Relaxed point defects in LaYTiO5 (P21/m)

Each is one defect in a periodic cell, named by the atoms that it adds and removes. Nearby atoms may have rearranged, and its site needn't be the most stable one. Unless it was free, the lattice is the bulk crystal's, which may come from another functional.

One interstitial He atom (HeLa4O20Ti4Y4), relaxed in r2SCAN with the lattice free:
33
Lattice="5.564 0 10.0993 0.5305 3.7987 -10.0634 -1.0611 0 20.1268" pbc="T T T"
Y 1.804 2.837 -4.903
O 1.378 2.844 -2.53
O 3.738 2.846 0.955
La 2.339 0.944 1.575
O 0.748 2.814 1.602
Ti 5.172 2.856 2.246
O 2.193 0.944 3.99
O 5.33 2.851 4.115
Y 1.273 2.85 5.161
O 0.229 0.944 5.912
O 3.339 2.83 6.042
O 0.847 2.843 7.533
Ti 0.355 0.944 7.773
O 4.808 0.944 8.524
La 3.195 2.835 8.467
O 1.784 0.944 9.087
O 3.207 2.841 11.019
La 1.806 0.944 11.634
O 0.218 2.873 11.665
Ti 4.642 2.831 12.309
O 4.129 0.944 12.587
O 1.658 0.944 14.068
O 4.8 2.837 14.179
Y 3.729 0.944 14.963
O -0.34 0.944 16.01
O 2.808 2.857 16.105
Ti -0.168 0.944 17.886
O 4.21 0.944 18.369
La 2.664 2.852 18.53
O 1.287 0.944 19.144
He 4.957 0.944 20.524
O 3.628 0.944 22.648
Y 3.198 0.944 24.996
